Relaxed structures: amorphous SiO2/HfO2 with an oxide layer of 50% Be and 50% Sr

Each slab has the added oxide between SiO2 below and HfO2 above. Learned potentials melted, quenched and relaxed it. DFT then relaxed only its middle, for up to 12 steps.

A slab (Be4Hf24O104Si24Sr4), relaxed in r2SCAN:
160
Lattice="10.5 0 0 0 10.5 0 0 0 29" pbc="T T F"
O 8.34 2.939 5.457
O 9.342 5.638 5.696
O 2.795 9.296 5.887
O 4.373 0.968 6.045
O 0.24 7.899 6.02
O 0.444 3.66 6.055
Si 9.357 4.074 6.143
O 2.63 5.498 6.161
O 7.881 7.636 6.417
O 5.598 9.187 6.467
O 5.832 3.13 6.585
Si 9.432 7.019 6.564
Si 4.148 9.952 6.592
O 2.979 3.093 6.662
Si 1.805 4.212 6.787
O 5.072 6.774 6.754
Si 1.552 8.604 6.76
Si 4.413 2.364 6.893
Si 7.42 2.819 6.865
Si 6.339 7.835 7.031
Si 3.541 6.37 7.209
O 8.438 3.956 7.541
O 2.469 7.542 7.624
O 0.802 9.751 7.623
O 7.462 1.465 7.798
O 9.897 6.681 8.104
O 1.189 4.68 8.243
O 3.784 10.035 8.185
O 4.423 2.023 8.481
O 3.766 5.393 8.484
O 6.7 7.83 8.609
O 9.77 1.144 8.849
Si 0.62 0.262 8.862
O 1.883 1.278 8.863
Si 3.447 0.871 9.046
Si 0.252 5.694 9.104
Si 8.202 1.289 9.253
O 5.993 4.341 9.727
Si 4.604 5.198 9.843
O 9.646 4.919 10.003
O 7.693 10.493 10.006
O 7.984 2.599 10.131
Si 6.398 7.489 10.148
O 1.115 6.552 10.152
O 5.042 6.659 10.35
O 0.657 10.027 10.399
O 3.727 0.825 10.639
O 7.742 6.724 10.572
Si 6.869 3.517 10.825
O 3.602 4.535 10.877
Si 8.724 5.628 11.14
O 6.18 8.767 11.076
Si 7.426 9.748 11.425
O 5.832 2.608 11.631
O 7.784 4.48 11.802
Si 0.882 6.583 11.759
O 8.695 8.984 11.952
Si 0.919 9.67 11.995
Si 3.265 1.27 12.135
O 1.33 8.08 12.144
O 9.816 6.243 12.194
O 2.627 2.755 12.359
Si 2.995 4.364 12.355
O 1.575 5.243 12.395
O 2.142 0.16 12.535
O 6.853 0.252 12.533
Si 6.103 1.628 12.918
O 4.525 1.098 13.173
O 10.479 9.919 13.336
Be 9.146 8.88 13.415
O 3.845 4.991 13.531
O 6.987 2.37 13.965
Sr 10.256 4.039 14.02
Be 1.025 0.204 14.453
O 8.468 8.014 14.471
Sr 4.464 9.623 15.008
O 0.672 1.563 15.068
O 1.616 7.031 15.079
O 2.027 9.702 15.163
O 1.742 4.033 15.319
Hf 3.032 5.573 15.34
O 9.419 5.242 15.845
Sr 6.376 3.263 15.947
Si 1.414 8.389 15.934
Be 1.242 2.716 16.012
O 4.253 7.339 15.973
O 5.105 1.033 16.219
O 4.453 4.498 16.221
Hf 8.876 7.308 16.235
O 10.351 8.708 16.174
Sr 9.628 0.613 16.948
O 0.313 2.902 17.307
O 7.628 5.965 17.44
O 8.167 2.719 17.523
O 1.968 8.261 17.466
O 8.155 8.979 17.454
O 2.613 5.805 17.642
O 2.844 2.47 17.687
Hf 9.425 4.42 17.756
Hf 4.071 7.553 17.933
Hf 4.38 1.032 17.997
O 3.825 9.624 17.998
Hf 3.943 4.23 18.107
O 10.1 6.434 18.103
O 5.46 2.937 18.457
O 0.711 0.552 18.748
O 5.032 5.764 18.774
O 5.896 8.053 18.866
O 6.066 0.574 18.989
Be 9.726 7.585 19.063
Hf 1.443 2.465 19.156
Hf 6.882 6.194 19.223
Hf 1.933 9.525 19.222
Hf 7.276 9.482 19.154
Hf 7.223 2.344 19.252
O 0.331 4.313 19.334
Hf 1.4 6.128 19.282
O 8.021 4.329 19.608
O 8.429 0.736 19.694
O 3.006 7.626 19.747
O 0.505 8.037 19.679
O 3.001 0.844 19.771
O 2.809 4.202 19.783
O 8.345 7.695 19.757
O 1.805 2.51 21.384
O 7.056 2.51 21.374
O 1.806 6.009 21.386
O 7.057 6.01 21.374
O 1.805 9.512 21.385
O 7.056 9.511 21.375
O 4.331 2.506 21.58
O 9.583 2.507 21.575
O 4.331 6.005 21.578
O 9.584 6.008 21.573
O 4.33 9.506 21.58
O 9.582 9.506 21.576
Hf 3.217 0.756 21.872
Hf 8.47 0.756 21.86
Hf 3.217 4.255 21.871
Hf 8.47 4.257 21.859
Hf 3.219 7.756 21.87
Hf 8.47 7.756 21.859
Hf 0.552 2.506 22.967
Hf 5.807 2.505 22.961
Hf 0.552 6.005 22.967
Hf 5.806 6.005 22.96
Hf 0.553 9.505 22.967
Hf 5.807 9.505 22.962
O 1.847 0.759 23.344
O 7.1 0.758 23.332
O 1.847 4.256 23.343
O 7.099 4.258 23.33
O 1.847 7.758 23.341
O 7.099 7.757 23.329
O 4.66 0.755 23.393
O 9.906 0.756 23.387
O 4.66 4.256 23.392
O 9.905 4.257 23.389
O 4.659 7.755 23.392
O 9.905 7.755 23.389

A slab (Be4Hf24O104Si24Sr4), relaxed in r2SCAN:
160
Lattice="10.5 0 0 0 10.5 0 0 0 28" pbc="T T F"
O 6.88 1.986 5.096
O 9.453 3.037 5.086
O 0.9 5.006 5.189
O 8.8 5.603 5.31
O 7.811 8.13 5.331
O 8.746 0.333 5.469
O 3.539 5.602 5.487
O 6.226 5.941 5.589
O 4.389 0.881 5.748
Si 8.409 1.913 5.672
Si 9.922 4.499 5.706
O 1.839 7.519 5.7
O 4.967 3.49 5.795
Si 7.684 6.596 5.932
Si 5.539 1.998 6.019
Si 2.026 5.938 5.953
O 10.185 8.838 6.018
O 2.057 10.131 6
Si 4.941 5.082 6.106
Si 8.664 9.329 6.079
Si 1.22 8.806 6.443
Si 3.386 0.126 6.79
O 8.416 2.32 7.243
O 10.035 4.465 7.335
O 7.998 6.759 7.547
O 3.985 9.291 7.476
O 5.978 1.661 7.565
O 1.813 5.718 7.554
O 8.048 9.364 7.599
O 4.933 5.23 7.709
O 3.024 1.074 8.033
O 1.68 3.224 8.132
O 1.264 8.725 8.064
Si 0.859 4.606 8.249
O 5.887 7.891 8.258
Si 7.259 2.281 8.358
Si 7.469 8.053 8.399
Si 4.512 8.521 8.777
Si 2.744 2.347 8.961
O 6.7 3.691 8.984
Si 5.188 4.315 9.013
O 4.134 3.122 9.109
O 7.975 1.432 9.544
O 3.644 7.363 9.474
Si 0.698 8.985 9.534
O 10.098 10.18 9.462
O 0.295 4.905 9.704
O 4.806 9.656 9.904
O 0.166 7.538 10.048
O 7.88 8.13 9.953
O 4.9 5.22 10.34
Si 9.178 0.706 10.35
O 2.175 2.104 10.45
O 1.854 9.398 10.576
Si 0.638 6.131 10.675
Si 3.782 6.385 10.766
O 2.215 5.935 10.996
O 10.15 1.775 11.084
Si 7.803 8.816 11.432
Si 5.084 9.985 11.475
O 8.487 10.279 11.476
Si 1.144 1.962 11.708
O 5.366 0.982 11.859
O 6.28 8.931 11.924
O 10.355 5.889 12.041
O 4.23 6.767 12.225
Si 2.122 9.598 12.168
O 3.742 9.56 12.381
O 1.692 0.638 12.503
O 8.684 7.947 12.46
O 1.289 3.055 12.872
Sr 5.861 5.154 13.024
Si 9.274 6.549 13.053
O 1.351 8.672 13.191
O 8.101 5.584 13.507
Sr 3.977 1.359 13.728
Sr 2.26 6.539 13.774
O 10.08 6.828 14.411
O 5.103 3.315 14.543
O 9.951 1.413 14.675
Hf 0.855 2.861 14.924
Sr 9.972 9.382 14.937
Be 8.874 2.425 15.05
O 4.607 6.055 15.044
O 2.229 4.44 15.075
O 9.552 3.862 15.171
O 2.302 1.547 15.623
O 7.464 2.164 15.596
Be 6.38 3.349 15.623
Hf 8.782 5.686 15.749
Hf 3.996 4.398 15.841
O 6.817 4.871 15.779
Be 6.059 6.287 15.901
O 7.396 7.358 15.851
O 10.04 6.932 16.856
O 5.533 2.858 17.02
O 0.59 2.823 17.141
O 8.123 10.052 17.126
O 0.267 10.187 17.122
O 5.602 10.146 17.201
Hf 6.973 1.259 17.343
O 5.529 6.835 17.289
Hf 1.687 1.085 17.507
Hf 6.86 8.407 17.515
O 3.627 4.639 17.855
O 8.839 4.852 17.878
O 2.652 9.751 18.102
O 2.656 7.195 18.392
O 8.527 1.671 18.509
Be 1.865 8.451 18.451
O 3.328 1.631 18.599
Hf 9.896 3.267 18.667
Hf 9.816 6.551 18.71
Hf 9.576 10.1 18.67
Hf 4.666 3.183 18.807
Hf 4.359 6.45 18.803
O 8.376 8.143 18.806
Hf 4.409 10.276 18.833
O 5.822 1.368 19.227
O 0.475 8.44 19.215
O 5.457 8.443 19.237
O 0.458 1.277 19.256
O 0.45 4.902 19.334
O 5.66 4.85 19.386
O 4.494 3.13 20.933
O 9.743 3.125 20.925
O 4.494 6.63 20.932
O 9.741 6.628 20.925
O 4.495 10.132 20.933
O 9.744 10.13 20.929
O 1.774 3.131 21.12
O 7.022 3.132 21.127
O 1.773 6.629 21.125
O 7.023 6.633 21.132
O 1.774 10.129 21.124
O 7.024 10.134 21.127
Hf 0.659 1.379 21.406
Hf 5.908 1.383 21.416
Hf 0.661 4.878 21.407
Hf 5.911 4.882 21.417
Hf 0.661 8.379 21.409
Hf 5.911 8.384 21.415
Hf 3.244 3.129 22.516
Hf 8.498 3.13 22.514
Hf 3.247 6.629 22.517
Hf 8.501 6.63 22.517
Hf 3.246 10.129 22.516
Hf 8.498 10.132 22.516
O 2.102 1.382 22.932
O 4.544 1.38 22.893
O 7.353 1.383 22.941
O 9.796 1.38 22.885
O 2.102 4.879 22.938
O 4.545 4.881 22.892
O 7.355 4.881 22.943
O 9.796 4.878 22.882
O 2.102 8.38 22.939
O 4.545 8.379 22.889
O 7.355 8.386 22.942
O 9.797 8.375 22.885

A slab (Be4Hf24O104Si24Sr4), relaxed in r2SCAN:
160
Lattice="10.5 0 0 0 10.5 0 0 0 29" pbc="T T F"
O 8.882 0.385 5.33
O 0.942 1.291 5.424
O 6.196 0.616 5.643
O 3.593 0.827 5.558
O 0.524 9.231 5.553
O 0.556 6.672 5.785
Si 10.387 0.167 5.91
O 7.774 2.646 6.123
O 2.601 3.229 6.066
Si 7.65 1.052 6.176
Si 2.325 1.642 6.167
O 9.667 4.363 6.282
O 2.803 8.039 6.289
Si 1.197 8.036 6.406
Si 4.857 0.524 6.541
O 7.023 5.058 6.546
O 5.389 7.23 6.472
Si 8.195 3.984 6.902
O 4.294 5.002 6.877
Si 0.125 5.529 6.851
Si 5.708 5.776 7.134
Si 4.173 8.086 7.15
O 4.696 9.592 7.242
Si 2.924 4.26 7.281
O 10.269 0.291 7.521
O 1.544 5.079 7.511
O 7.701 0.554 7.728
O 2.305 1.253 7.77
O 4.858 1.587 7.799
O 9.619 6.216 7.945
O 0.794 8.129 8.003
O 8.791 8.791 8.425
Si 8.999 10.402 8.431
O 8.339 3.732 8.499
O 3.883 7.493 8.644
Si 3.509 1.893 8.676
O 3.242 3.494 8.686
O 5.988 5.991 8.722
Si 9.894 7.629 8.681
Si 5.13 7.052 9.589
O 9.328 0.452 9.899
O 5.904 8.42 9.971
O 3.355 1.294 10.149
Si 8.351 3.612 10.089
O 10.236 7.505 10.252
O 7.259 2.477 10.543
O 9.805 3.04 10.498
O 8.174 5.064 10.793
Si 9.958 1.488 11.002
O 4.73 6.298 10.994
O 1.694 9.284 10.954
Be 2.195 0.358 11.062
O 0.99 1.339 11.296
O 7.864 7.645 11.43
Si 6.687 8.754 11.361
O 6.903 10.333 11.433
Si 0.48 8.32 11.471
Si 7.317 1.387 11.779
Sr 2.86 2.968 11.97
Si 8.15 6.136 12.001
O 8.879 1.358 12.251
O 9.956 9.155 12.405
Si 5.357 6.545 12.494
O 1.127 7.15 12.461
O 5.638 8.191 12.532
O 3.014 0.56 12.552
Sr 3.148 8.583 12.704
O 6.267 1.994 12.81
O 6.737 5.792 12.831
O 9.289 6.055 13.108
Be 0.313 6.223 13.427
O 4.205 6.255 13.547
Si 2.298 0.778 13.983
O 1.389 2.101 14.141
O 4.071 2.726 14.077
O 1.488 9.822 14.212
Si 5.613 2.326 14.259
Hf 9.89 9.341 14.395
O 7.904 9.238 14.572
O 0.844 5.494 14.737
Be 4.163 6.948 14.895
O 6.241 3.628 15.043
O 3.311 8.192 15.145
O 3.281 0.395 15.238
O 6.098 1.081 15.243
O 10.067 0.458 15.53
O 8.877 3.046 15.459
Sr 7.777 5.932 15.494
O 0.017 7.788 15.49
Be 2.423 9.481 15.493
Hf 0.085 2.267 15.775
Si 0.593 6.37 16.087
O 4.91 6.551 16.164
Hf 7.035 9.809 16.236
Sr 3.873 4.247 16.256
Hf 7.156 2.669 16.638
O 2.222 2.346 17.003
O 2.021 6.412 16.973
O 7.767 8.11 17.032
O 5.105 9.631 17.044
O 7.943 0.809 17.128
Hf 3.918 0.969 17.095
O 9.961 5.824 17.145
Hf 3.912 8.018 17.135
O 2.337 9.473 17.127
O 5.155 2.427 17.304
O 7.514 4.477 17.317
O 10.186 2.559 17.847
O 10.119 9.658 18.168
Hf 8.97 4.426 18.695
Hf 8.917 8.038 18.696
Hf 9.165 0.869 18.821
Hf 1.649 2.682 18.941
O 3.145 4.388 18.895
O 3.256 0.804 18.966
O 3.294 7.746 18.993
Hf 1.505 9.574 19.017
O 7.847 2.613 19.073
Hf 1.772 6.045 19.054
O 8.052 6.189 19.243
O 7.76 9.684 19.201
O 0.561 4.457 19.293
O 0.573 7.673 19.259
O 0.712 0.923 19.507
O 5.185 2.612 20.312
O 5.212 6.118 20.268
O 5.16 9.614 20.326
O 8.647 0.905 20.794
O 2.688 2.635 20.83
O 8.629 4.312 20.766
Hf 4.221 4.354 20.797
O 8.633 7.973 20.797
O 2.646 9.546 20.836
Hf 4.238 0.874 20.856
O 2.731 6.117 20.872
Hf 4.269 7.867 20.9
Hf 7.138 2.623 21.135
Hf 7.137 6.126 21.135
Hf 7.137 9.624 21.138
O 6.247 0.873 21.76
O 0.223 2.614 21.791
O 6.249 4.374 21.753
O 0.222 6.119 21.794
O 6.247 7.874 21.762
O 0.221 9.618 21.803
Hf 9.659 0.872 22.508
Hf 9.661 4.372 22.495
Hf 9.659 7.872 22.503
O 3.3 0.87 22.681
Hf 1.973 2.619 22.728
O 3.302 4.374 22.679
Hf 1.974 6.12 22.73
O 3.304 7.872 22.691
Hf 1.974 9.617 22.733
O 8.443 6.116 22.85
O 8.445 2.621 22.854
O 8.443 9.618 22.86
O 0.934 0.872 23.577
O 0.934 4.367 23.567
O 0.933 7.866 23.575

A slab (Be4Hf24O104Si24Sr4), relaxed in r2SCAN:
160
Lattice="10.5 0 0 0 10.5 0 0 0 28" pbc="T T F"
O 8.595 2.858 5.05
O 0.786 3.398 5.226
O 10.207 0.818 5.315
O 5.875 2.416 5.372
O 2.65 5.409 5.389
O 3.262 2.797 5.525
O 3.583 8.041 5.598
O 1.741 9.798 5.59
Si 10.053 2.413 5.652
O 4.184 0.282 5.811
Si 2.167 3.931 5.93
Si 7.246 3.088 5.951
O 9.866 8.601 6.009
Si 4.482 1.883 6.056
Si 0.245 10.005 6.125
O 7.181 4.684 6.234
O 5.073 6.066 6.163
Si 3.532 6.531 6.202
O 7.477 7.368 6.2
Si 3.209 9.513 6.186
Si 6.567 6.095 6.737
Si 8.673 8.107 7.033
O 10.048 2.59 7.263
O 7.49 2.323 7.36
O 4.572 2.184 7.645
O 2.063 4.099 7.564
O 2.935 6.519 7.723
O 0.291 10.341 7.715
O 3.147 9.309 7.788
O 8.343 9.506 7.827
Si 8.811 2.454 8.283
O 8.938 7.068 8.302
O 6.499 6.269 8.358
Si 2.335 5.307 8.635
Si 9.527 10.202 8.725
O 2.536 1.197 8.834
Si 4.111 1.649 9.038
Si 3.034 10.15 9.128
O 8.967 1.133 9.204
O 9.017 3.73 9.238
O 0.761 5.386 9.336
Si 7.726 6.809 9.345
O 4.579 0.132 9.46
O 3.313 5.114 9.894
O 9.924 9.305 10.018
Si 9.903 4.817 10.098
O 4.497 2.647 10.208
O 7.212 8.079 10.196
O 8.564 5.847 10.367
O 2.264 9.586 10.413
Si 3.683 5.257 11.477
O 2.452 1.6 11.586
O 10.125 4.299 11.594
Si 9.875 9.288 11.65
Si 3.908 2.341 11.702
O 5.086 5.986 11.719
Si 7.061 8.699 11.708
Si 2.077 0.014 11.766
O 5.704 9.562 11.826
O 8.324 9.719 12.038
O 0.502 10.387 12.137
O 3.788 3.821 12.261
O 2.443 5.908 12.301
O 4.962 1.417 12.483
O 10.057 7.915 12.471
Sr 7.572 5.097 12.576
Be 5.304 7.129 12.746
O 6.869 7.472 12.723
O 3.204 10.029 12.802
Si 4.806 10.343 12.919
Be 10.424 3.699 12.986
O 4.255 7.799 13.584
O 1.287 3.88 13.731
O 9.226 3.22 13.85
Si 2.054 5.308 13.757
O 5.97 4.137 14.318
O 1.108 6.359 14.541
Hf 10.055 7.668 14.495
O 5.368 10.183 14.453
O 3.343 5.093 14.803
O 8.658 5.883 14.813
O 0.415 9.392 14.81
Be 5.795 2.743 14.985
Sr 8.873 0.259 15.111
O 4.433 2.135 15.094
Si 4.947 5.035 15.227
O 5.655 6.485 15.22
O 8.316 8.387 15.316
Hf 4.451 8.454 15.376
Be 4.501 0.685 15.569
Hf 8.701 4.051 15.588
O 3.137 10.272 15.604
Sr 2.124 2.434 15.821
O 7.199 2.445 15.808
Hf 7.373 7.008 16.414
Hf 1.561 9.523 16.602
O 10.349 3.917 16.7
O 4.943 4.46 16.733
O 0.381 0.764 16.807
O 3.069 7.896 16.755
Sr 1.609 5.873 16.923
O 0.25 7.841 16.878
O 5.692 8.12 16.977
O 5.152 0.665 17.064
O 8.066 5.109 17.287
O 8.209 0.286 17.521
Hf 6.813 1.667 17.634
O 8.007 7.729 18.125
O 3.148 2.704 18.157
O 2.498 10.12 18.302
Hf 9.837 0.977 18.54
O 8.338 2.59 18.601
Hf 9.494 4.22 18.619
Hf 4.301 4.324 18.635
O 3.159 5.939 18.622
Hf 4.46 7.68 18.578
Hf 3.945 0.807 18.709
Hf 9.784 7.831 18.66
O 0.055 5.985 19.038
O 5.59 2.514 19.096
O 0.299 2.684 19.132
O 5.604 6.114 19.118
O 0.015 9.639 19.118
O 5.134 9.569 19.21
O 4.279 0.831 20.772
O 9.529 0.837 20.766
O 4.275 4.335 20.769
O 9.524 4.337 20.767
O 4.277 7.835 20.772
O 9.527 7.829 20.769
O 1.554 0.83 20.968
O 6.806 0.831 20.958
O 1.552 4.331 20.972
O 6.802 4.331 20.96
O 1.554 7.825 20.97
O 6.804 7.832 20.96
Hf 5.688 6.081 21.249
Hf 0.44 2.58 21.253
Hf 5.688 2.58 21.25
Hf 0.438 6.078 21.259
Hf 0.441 9.578 21.253
Hf 5.688 9.582 21.254
Hf 8.275 0.831 22.349
Hf 3.025 0.829 22.357
Hf 3.026 4.329 22.358
Hf 8.272 4.33 22.351
Hf 3.026 7.827 22.359
Hf 8.273 7.83 22.351
O 4.319 2.58 22.723
O 9.566 2.583 22.722
O 4.322 6.081 22.726
O 9.567 6.08 22.731
O 4.319 9.583 22.729
O 9.567 9.584 22.719
O 1.877 2.579 22.784
O 7.125 2.581 22.776
O 1.879 6.078 22.79
O 7.126 6.081 22.775
O 1.877 9.577 22.782
O 7.127 9.582 22.777

A slab (Be4Hf24O104Si24Sr4), relaxed in r2SCAN:
160
Lattice="10.5 0 0 0 10.5 0 0 0 28" pbc="T T F"
O 2.804 2.815 5.143
O 8.186 3.61 5.125
O 5.684 2.677 5.291
O 4.209 0.537 5.354
O 9.304 6.249 5.381
O 7.726 0.898 5.509
O 0.268 4.088 5.464
O 0.856 7.983 5.566
Si 4.201 2.12 5.716
Si 7.235 2.443 5.799
Si 9.264 4.665 5.798
O 8.827 8.846 5.807
O 6.186 9.282 5.787
O 3.549 8.567 5.874
Si 1.425 3.113 6.035
Si 9.853 7.605 6.117
Si 4.667 9.713 6.175
Si 7.643 9.903 6.2
O 0.707 1.694 6.429
Si 2.077 8.446 6.55
O 1.689 9.894 7.154
O 4.124 2.274 7.322
O 7.365 2.613 7.421
O 1.978 3.761 7.42
O 8.797 4.752 7.352
Si 0.971 0.713 7.712
O 10.065 7.369 7.744
O 2.145 7.383 7.782
O 4.688 10.034 7.764
O 7.71 10.076 7.811
Si 2.926 2.761 8.289
Si 7.881 3.848 8.339
O 10.11 0.345 8.474
O 1.993 1.491 8.719
Si 0.854 7.152 8.747
O 6.886 4.749 9.136
Si 7.053 0.036 9.191
O 8.918 2.843 9.276
O 5.777 1.083 9.353
Si 4.797 10.235 9.38
O 3.56 3.635 9.475
O 1.016 5.699 9.462
Si 9.474 1.347 9.67
O 6.117 9.295 9.77
O 0.596 8.229 9.926
O 8.222 0.426 10.222
Si 6.822 5.662 10.505
O 7.485 7.066 10.533
O 3.652 10.059 10.502
O 5.18 5.655 10.7
Si 4.096 4.441 10.779
O 0.02 1.397 10.899
Si 1.213 5.242 11.018
O 0.53 3.852 11.349
O 2.784 5.158 11.427
Si 0.702 7.967 11.52
O 7.612 4.753 11.616
O 4.823 3.333 11.669
O 0.502 6.402 11.905
O 2.241 8.261 11.873
Sr 7.213 8.809 11.953
Si 3.477 9.295 11.996
Si 0.094 2.491 12.107
O 10.056 8.809 12.284
O 4.819 8.582 12.448
O 9.053 2.722 12.605
Si 8.095 3.995 12.921
O 5.244 1.275 13.074
Si 5.229 2.892 13.169
O 1.046 2.12 13.332
O 2.934 10.191 13.287
O 6.76 3.338 13.591
O 9.828 0.291 13.945
Si 9.784 9.176 13.882
O 4.287 3.733 14.185
O 8.779 4.759 14.171
Sr 4.597 6.75 14.223
O 8.4 8.433 14.246
Hf 1.442 0.467 14.493
Hf 4.646 0.27 14.683
O 0.616 8.84 14.736
O 3.083 1.562 15.043
O 5.25 8.911 15.144
Sr 8.482 1.888 15.239
Be 3.275 3.116 15.186
Be 7.699 5.04 15.25
O 6.87 6.336 15.233
Be 8.088 7.384 15.371
O 6.13 1.273 15.55
O 2.517 3.859 16.267
Sr 0.499 5.171 16.267
O 7.555 4.217 16.528
O 9.196 7.235 16.516
O 1.506 10.476 16.499
O 1.573 7.242 16.734
O 9.326 10.364 16.721
O 4.307 6.831 16.78
O 4.172 0.032 16.88
O 9.99 3.055 16.939
Hf 0.335 8.813 16.948
O 4.958 3.487 17.182
Hf 5.308 8.695 17.157
Hf 5.601 1.554 17.446
Hf 5.819 5.375 17.369
O 6.694 7.368 17.709
Be 0.291 2.156 17.907
O 6.574 10.108 17.884
O 7.371 1.958 18.188
Hf 3.063 3.644 18.224
Hf 2.714 0.122 18.347
O 1.758 1.96 18.301
Hf 8.519 3.632 18.329
Hf 2.794 6.976 18.333
Hf 8.417 0.107 18.412
O 1.873 5.213 18.472
Hf 8.453 6.882 18.457
O 1.603 8.929 18.582
O 7.161 5.175 18.804
O 9.68 5.301 18.782
O 4.155 8.726 18.814
O 9.401 8.725 18.804
O 4.204 1.673 18.911
O 9.711 1.718 18.945
O 4.379 5.345 18.863
O 3.129 0.023 20.534
O 8.38 0.017 20.534
O 3.125 3.512 20.53
O 8.376 3.52 20.533
O 3.131 7.018 20.529
O 8.379 7.016 20.535
O 0.406 0.016 20.732
O 5.658 0.017 20.725
O 0.404 3.518 20.73
O 5.654 3.515 20.727
O 0.406 7.016 20.723
O 5.657 7.018 20.731
Hf 4.539 1.766 21.017
Hf 9.792 1.766 21.018
Hf 4.543 5.266 21.013
Hf 9.79 5.267 21.018
Hf 4.544 8.768 21.015
Hf 9.792 8.766 21.018
Hf 1.878 0.016 22.119
Hf 7.127 0.016 22.117
Hf 1.877 3.515 22.117
Hf 7.125 3.515 22.117
Hf 1.878 7.015 22.113
Hf 7.129 7.016 22.121
O 0.729 1.767 22.545
O 3.171 1.768 22.493
O 5.978 1.766 22.544
O 8.419 1.769 22.488
O 0.731 5.269 22.543
O 3.172 5.266 22.483
O 5.98 5.266 22.542
O 8.422 5.268 22.493
O 0.731 8.764 22.544
O 3.172 8.768 22.485
O 5.981 8.77 22.545
O 8.422 8.766 22.491

A slab (Be4Hf24O104Si24Sr4), relaxed in r2SCAN:
160
Lattice="10.5 0 0 0 10.5 0 0 0 28" pbc="T T F"
O 7.322 1.73 5.104
O 6.641 9.567 5.183
O 9.236 10.458 5.212
O 0.609 8.67 5.328
O 7.77 4.581 5.421
O 7.495 7.1 5.37
O 1.306 0.767 5.572
O 10.034 6.24 5.635
Si 7.697 0.242 5.656
O 2.22 6.694 5.829
O 4.83 7.526 5.771
Si 6.352 8.117 5.915
Si 0.179 10.134 5.867
O 3.028 2.708 6.042
Si 7.357 3.101 6.01
Si 8.454 5.959 6.012
O 4.219 4.967 6.132
Si 0.727 7.261 6.129
Si 3.73 6.478 6.396
O 5.844 3.1 6.627
Si 1.938 1.7 6.744
Si 4.263 3.494 6.798
O 8.655 2.882 6.939
O 7.672 0.173 7.29
O 0.671 2.4 7.545
O 6.643 8.289 7.498
O 0.143 10.117 7.497
O 8.443 6.073 7.645
O 0.541 7.594 7.73
O 2.887 0.908 7.831
O 3.634 6.554 7.993
Si 9.725 2.888 8.126
Si 7.491 9.409 8.299
O 3.903 3.24 8.391
Si 0.024 8.908 8.578
O 10.012 4.357 8.761
O 8.928 8.854 8.858
Si 3.696 1.74 8.974
Si 8.986 5.57 9.066
O 5.204 1.213 9.216
O 9.123 1.982 9.329
O 3.782 9.674 9.495
Si 3.508 6.276 9.59
O 6.58 9.605 9.609
O 7.614 5.166 9.838
O 1.068 9.137 9.836
O 2.108 5.457 9.935
O 9.993 6.519 9.939
Si 5.199 10.303 10.024
O 4.973 5.734 10.098
O 2.889 1.698 10.389
O 3.22 7.55 10.525
Si 2.636 9.049 10.465
Si 6.43 5.692 10.818
Si 0.763 5.884 10.783
Si 8.818 1.654 10.887
O 8.594 0.141 11.237
O 7.547 2.513 11.469
O 4.813 2.955 11.515
O 0.092 4.585 11.49
O 6.985 7.053 11.506
O 5.12 10.398 11.611
O 10.256 2.012 11.681
Si 3.383 2.269 11.841
O 2.573 9.691 11.931
O 1.016 6.919 12.013
O 6.396 4.748 12.14
Si 6.262 3.142 12.224
O 2.166 3.277 12.231
Si 0.543 3.283 12.302
Sr 0.096 9.956 12.342
Be 3.924 10.254 12.747
Si 7.8 6.964 12.949
O 8.909 8.157 12.862
Sr 7.005 9.858 12.941
O 3.612 1.366 13.161
O 8.767 5.774 13.484
Hf 10.491 6.854 13.705
O 6.182 2.623 13.763
O 0.199 3.325 13.88
O 6.668 7.398 14.027
O 4.498 9.511 14.046
O 8.89 0.166 14.416
O 0.466 8.645 14.452
O 3.491 4.42 14.858
O 1.255 5.887 14.881
Sr 3.723 7.103 14.939
Hf 4.5 2.738 15.031
Hf 1.484 3.928 15.252
Be 4.327 10.277 15.312
Be 6.988 7.499 15.504
O 2.538 2.14 15.563
Sr 7.986 2.146 15.591
Hf 9.708 9.523 15.722
O 8.432 7.803 16.034
Be 2.1 0.753 16.115
O 5.168 0.946 16.073
O 3.172 10.116 16.329
O 5.686 3.58 16.444
O 5.774 7.365 16.414
O 0.611 0.332 16.495
O 0.112 3.807 16.731
O 8.293 0.144 17.091
O 0.204 7.808 17.185
O 3.333 7.102 17.657
Hf 4.213 0.548 17.922
Hf 8.904 7.161 17.935
O 8.023 5.366 17.959
O 7.939 2.826 18.064
O 2.515 1.467 18.163
Hf 5.264 7.447 18.248
Hf 6.232 3.841 18.298
Hf 9.609 3.929 18.366
Hf 0.902 0.451 18.509
Hf 1.614 7.489 18.504
O 7.388 8.369 18.506
O 2.042 9.318 18.816
O 5.188 2.14 18.889
O 4.976 9.402 18.888
Hf 7.914 10.231 18.874
O 5.271 5.583 18.967
O 10.373 5.859 18.962
O 9.763 9.413 19.031
O 10.251 2.08 19.05
O 1.122 0.435 20.635
O 6.371 0.435 20.625
O 1.121 3.933 20.632
O 6.369 3.938 20.625
O 1.122 7.439 20.631
O 6.37 7.434 20.623
O 3.843 0.439 20.817
O 9.096 0.436 20.825
O 3.84 3.936 20.817
O 9.094 3.937 20.825
O 3.844 7.436 20.825
O 9.093 7.439 20.819
Hf 4.96 2.188 21.104
Hf 10.211 2.187 21.116
Hf 4.957 5.685 21.106
Hf 10.207 5.689 21.11
Hf 4.96 9.188 21.104
Hf 10.212 9.186 21.115
Hf 2.378 0.435 22.216
Hf 7.623 0.435 22.211
Hf 2.373 3.934 22.214
Hf 7.621 3.936 22.211
Hf 2.373 7.436 22.215
Hf 7.62 7.436 22.21
O 1.079 2.187 22.592
O 3.523 2.186 22.633
O 6.327 2.189 22.578
O 8.768 2.186 22.637
O 1.076 5.69 22.583
O 3.518 5.682 22.635
O 6.323 5.687 22.582
O 8.766 5.689 22.634
O 1.081 9.185 22.59
O 3.524 9.189 22.634
O 6.328 9.187 22.579
O 8.77 9.184 22.638
